Relaxed point defects in TiFeSi2 (Pbam)

Each is one defect in a periodic cell, named by the atoms that it adds and removes. Nearby atoms may have rearranged, and its site needn't be the most stable one. Unless it was free, the lattice is the bulk crystal's, which may come from another functional.

One Ti vacancy (Fe24Si48Ti23), relaxed in r2SCAN:
95
Lattice="8.5878 0 7.6284 0 -9.3792 -7.6284 17.1757 -18.7583 -15.2567" pbc="T T T"
Si 17.5 -24.612 -19.065
Fe 12.15 -21.104 -17.151
Fe 16.446 -21.099 -17.159
Ti 18.641 -23.035 -17.076
Si 20.37 -22.482 -15.257
Si 16.856 -22.308 -15.257
Ti 14.33 -21.784 -15.257
Ti 18.637 -20.425 -15.257
Si 12.565 -19.895 -15.257
Si 16.068 -19.735 -15.257
Fe 21.471 -23.451 -13.395
Ti 18.641 -23.035 -13.437
Fe 16.446 -21.099 -13.354
Fe 20.739 -21.099 -13.36
Ti 14.349 -19.177 -13.442
Fe 17.18 -18.76 -13.408
Ti 11.417 -18.337 -13.44
Si 18.614 -20.486 -12.611
Si 15.728 -17.041 -12.612
Si 11.442 -15.788 -12.566
Si 20.395 -22.569 -11.454
Si 13.97 -14.962 -11.457
Si 21.17 -19.926 -11.438
Si 16.099 -19.638 -11.443
Si 18.252 -17.856 -11.438
Si 13.172 -17.581 -11.443
Si 8.912 -15.233 -11.448
Si 22.919 -21.72 -10.275
Si 18.617 -20.476 -10.274
Si 15.742 -17.036 -10.27
Si 11.435 -15.793 -10.176
Fe 17.177 -18.761 -9.5
Fe 13.634 -16.409 -9.538
Fe 17.911 -16.412 -9.521
Fe 12.897 -14.057 -9.525
Ti 10.05 -13.629 -9.469
Fe 3.563 -11.719 -9.525
Fe 7.854 -11.731 -9.523
Ti 22.937 -19.177 -9.443
Ti 20.005 -18.337 -9.445
Ti 15.703 -14.49 -9.418
Si 18.265 -17.796 -7.628
Si 21.801 -17.621 -7.628
Ti 15.668 -17.062 -7.628
Ti 20.007 -15.757 -7.628
Si 17.487 -15.207 -7.628
Si 13.868 -15.046 -7.628
Si 11.79 -13.211 -7.628
Si 8.291 -12.966 -7.628
Ti 5.765 -12.384 -7.628
Ti 10.062 -11.077 -7.628
Si 3.982 -10.491 -7.628
Si 7.502 -10.338 -7.628
Ti 15.703 -14.49 -5.839
Ti 10.05 -13.629 -5.788
Ti 5.762 -9.789 -5.836
Fe 8.589 -9.382 -5.756
Ti 2.828 -8.986 -5.783
Fe 17.911 -16.412 -5.735
Fe 22.203 -16.415 -5.729
Fe 12.897 -14.057 -5.731
Fe 7.854 -11.731 -5.734
Fe 12.15 -11.725 -5.734
Fe 0.699 -7.052 -5.706
Si 2.847 -6.414 -5.08
Si 14.331 -12.341 -4.981
Si 10.03 -11.097 -4.983
Si 7.154 -7.657 -4.987
Si 11.807 -13.189 -3.802
Si 16.847 -12.91 -3.817
Si 12.582 -10.547 -3.818
Si 7.511 -10.259 -3.814
Si 9.664 -8.477 -3.819
Si 4.584 -8.202 -3.814
Si 5.382 -5.583 -3.799
Si 2.855 -6.409 -2.69
Si 14.323 -12.351 -2.637
Si 10.026 -11.107 -2.646
Si 7.14 -7.662 -2.644
Fe 9.287 -7.052 -1.922
Fe 5.027 -7.035 -1.899
Fe 4.296 -4.692 -1.861
Ti 14.35 -9.789 -1.793
Fe 8.593 -9.38 -1.849
Ti 11.416 -8.986 -1.846
Ti 7.132 -5.114 -1.785
Si 9.777 -8.315 0
Si 13.087 -8.149 0
Ti 7.168 -7.679 0
Si 9.082 -5.856 0
Si 5.395 -5.665 0
Ti 7.132 -5.114 1.785
Fe 13.634 -7.03 1.91
Si 5.735 -2.972 2.637
Si 8.259 -3.53 3.817

One Fe vacancy (Fe23Si48Ti24, net moment 2.4 μB), relaxed in r2SCAN:
95
Lattice="8.5878 0 7.6284 0 -9.3792 -7.6284 17.1757 -18.7583 -15.2567" pbc="T T T"
Si 17.497 -24.618 -19.077
Si 20.029 -25.168 -17.903
Fe 12.14 -21.097 -17.158
Ti 18.64 -23.025 -17.065
Fe 16.43 -21.091 -17.145
Si 20.374 -22.483 -15.252
Ti 14.344 -21.765 -15.262
Ti 18.652 -20.455 -15.256
Si 12.566 -19.896 -15.253
Si 16.848 -22.306 -15.249
Si 16.125 -19.701 -15.154
Ti 11.4 -18.332 -13.451
Fe 21.47 -23.448 -13.377
Ti 18.64 -23.023 -13.436
Fe 16.435 -21.129 -13.353
Fe 20.733 -21.101 -13.353
Ti 14.329 -19.158 -13.437
Si 18.522 -20.352 -12.67
Si 15.829 -17.164 -12.67
Si 11.441 -15.79 -12.612
Si 16.123 -19.654 -11.539
Si 18.229 -17.863 -11.539
Si 20.374 -22.534 -11.438
Si 21.176 -19.922 -11.439
Si 13.176 -17.594 -11.439
Si 8.899 -15.238 -11.433
Si 13.977 -14.982 -11.438
Si 22.907 -21.727 -10.27
Si 18.61 -20.49 -10.305
Si 15.741 -17.026 -10.305
Si 11.444 -15.79 -10.27
Fe 17.176 -18.758 -9.562
Fe 13.623 -16.42 -9.53
Fe 17.915 -16.415 -9.529
Fe 12.882 -14.069 -9.502
Fe 3.56 -11.726 -9.533
Fe 7.848 -11.723 -9.529
Ti 22.948 -19.187 -9.414
Ti 20.005 -18.337 -9.443
Ti 15.715 -14.491 -9.446
Ti 10.048 -13.646 -9.446
Si 18.258 -17.803 -7.643
Si 21.781 -17.62 -7.635
Ti 15.715 -17.072 -7.641
Ti 20.002 -15.756 -7.627
Si 17.496 -15.2 -7.627
Si 13.981 -15.038 -7.632
Si 11.783 -13.1 -7.632
Si 8.267 -12.938 -7.627
Ti 5.761 -12.382 -7.627
Ti 10.048 -11.065 -7.641
Si 3.983 -10.518 -7.635
Si 7.505 -10.334 -7.643
Ti 15.712 -14.511 -5.82
Fe 12.882 -14.069 -5.761
Ti 10.051 -13.627 -5.82
Ti 5.776 -9.805 -5.822
Fe 8.588 -9.379 -5.756
Ti 2.847 -8.979 -5.808
Fe 17.909 -16.418 -5.727
Fe 22.206 -16.416 -5.725
Fe 7.854 -11.72 -5.727
Fe 12.145 -11.721 -5.726
Si 14.333 -12.349 -4.991
Si 10.028 -11.093 -4.98
Si 7.147 -7.666 -4.98
Si 2.843 -6.41 -4.991
Si 11.799 -13.182 -3.813
Si 16.854 -12.898 -3.82
Si 12.587 -10.549 -3.814
Si 7.519 -10.254 -3.797
Si 9.657 -8.504 -3.797
Si 4.588 -8.209 -3.814
Si 5.377 -5.577 -3.813
Si 14.322 -12.348 -2.647
Si 10.024 -11.094 -2.633
Si 7.152 -7.664 -2.633
Fe 5.028 -7.033 -1.905
Fe 9.333 -7.047 -1.888
Fe 4.294 -4.69 -1.867
Ti 14.347 -9.8 -1.815
Fe 8.588 -9.379 -1.815
Ti 11.404 -8.95 -1.786
Ti 7.123 -5.113 -1.808
Si 13.197 -8.241 0.003
Ti 7.112 -7.683 0
Ti 11.42 -6.373 -0.005
Si 8.915 -5.832 0.008
Si 5.39 -5.655 0.005
Si 9.638 -8.436 0.102
Ti 7.123 -5.115 1.821
Fe 9.328 -7.009 1.903
Fe 13.618 -7.037 1.902
Si 5.735 -2.968 2.645
Si 8.277 -3.52 3.824

One Si vacancy (Fe24Si47Ti24), relaxed in r2SCAN:
95
Lattice="8.5878 0 7.6284 0 -9.3792 -7.6284 17.1757 -18.7583 -15.2567" pbc="T T T"
Si 20.029 -25.142 -17.904
Fe 16.445 -21.121 -17.17
Ti 18.65 -23.015 -17.016
Ti 14.347 -21.761 -15.255
Ti 18.644 -20.45 -15.262
Si 12.566 -19.891 -15.256
Si 16.084 -19.728 -15.258
Si 20.391 -22.478 -15.245
Si 16.854 -22.307 -15.243
Fe 21.469 -23.452 -13.376
Ti 18.644 -23.024 -13.447
Fe 16.442 -21.105 -13.352
Fe 20.736 -21.093 -13.353
Ti 14.357 -19.164 -13.44
Fe 17.174 -18.739 -13.394
Ti 11.414 -18.342 -13.438
Si 18.612 -20.469 -12.616
Si 15.723 -17.006 -12.608
Si 11.433 -15.787 -12.612
Si 20.388 -22.547 -11.443
Si 21.161 -19.919 -11.443
Si 16.11 -19.643 -11.442
Si 18.266 -17.915 -11.443
Si 13.202 -17.575 -11.443
Si 8.9 -15.24 -11.442
Si 14.04 -14.923 -11.443
Si 22.91 -21.733 -10.274
Si 18.612 -20.469 -10.269
Si 15.723 -17.006 -10.277
Si 11.433 -15.787 -10.273
Fe 17.902 -16.42 -9.58
Fe 20.736 -21.094 -9.532
Fe 17.174 -18.739 -9.491
Fe 13.599 -16.4 -9.525
Fe 12.881 -14.073 -9.509
Fe 7.854 -11.726 -9.533
Ti 22.937 -19.179 -9.442
Ti 20.007 -18.329 -9.427
Ti 15.697 -14.479 -9.394
Ti 10.056 -13.645 -9.438
Si 18.269 -17.804 -7.614
Si 21.791 -17.617 -7.628
Ti 15.715 -17.067 -7.637
Ti 19.998 -15.754 -7.635
Si 17.497 -15.206 -7.637
Si 13.96 -15.03 -7.619
Si 11.803 -13.099 -7.64
Si 8.266 -12.928 -7.642
Ti 5.759 -12.382 -7.63
Ti 10.056 -11.07 -7.624
Si 3.978 -10.511 -7.629
Si 7.497 -10.349 -7.628
Ti 10.062 -13.635 -5.869
Ti 15.705 -14.491 -5.815
Fe 12.882 -14.049 -5.756
Ti 5.761 -9.799 -5.815
Fe 8.582 -9.396 -5.75
Ti 2.832 -8.95 -5.83
Fe 17.906 -16.41 -5.733
Fe 22.187 -16.4 -5.732
Fe 7.857 -11.741 -5.716
Fe 12.151 -11.718 -5.725
Fe 0.726 -7.041 -5.676
Si 14.324 -12.34 -4.981
Si 10.024 -11.115 -4.98
Si 7.148 -7.665 -4.987
Si 2.853 -6.384 -4.982
Si 11.721 -13.178 -3.814
Si 16.863 -12.903 -3.814
Si 12.571 -10.532 -3.814
Si 7.503 -10.315 -3.814
Si 9.656 -8.482 -3.814
Si 4.578 -8.19 -3.814
Si 5.36 -5.565 -3.814
Si 14.324 -12.34 -2.647
Si 10.024 -11.115 -2.648
Si 7.148 -7.665 -2.641
Fe 12.151 -11.718 -1.903
Fe 8.582 -9.397 -1.878
Fe 5.026 -7.03 -1.904
Fe 9.318 -7.031 -1.896
Fe 4.294 -4.67 -1.872
Ti 14.357 -9.785 -1.817
Ti 11.414 -8.963 -1.819
Ti 7.118 -5.111 -1.813
Si 9.681 -8.425 -0.014
Si 13.203 -8.238 -0.001
Ti 7.127 -7.688 0.009
Ti 11.41 -6.375 0.006
Si 8.909 -5.827 0.008
Si 5.372 -5.651 -0.01
Ti 7.109 -5.1 1.765
Fe 13.614 -7.03 1.903
Si 5.734 -2.975 2.645
Si 8.327 -3.754 3.814
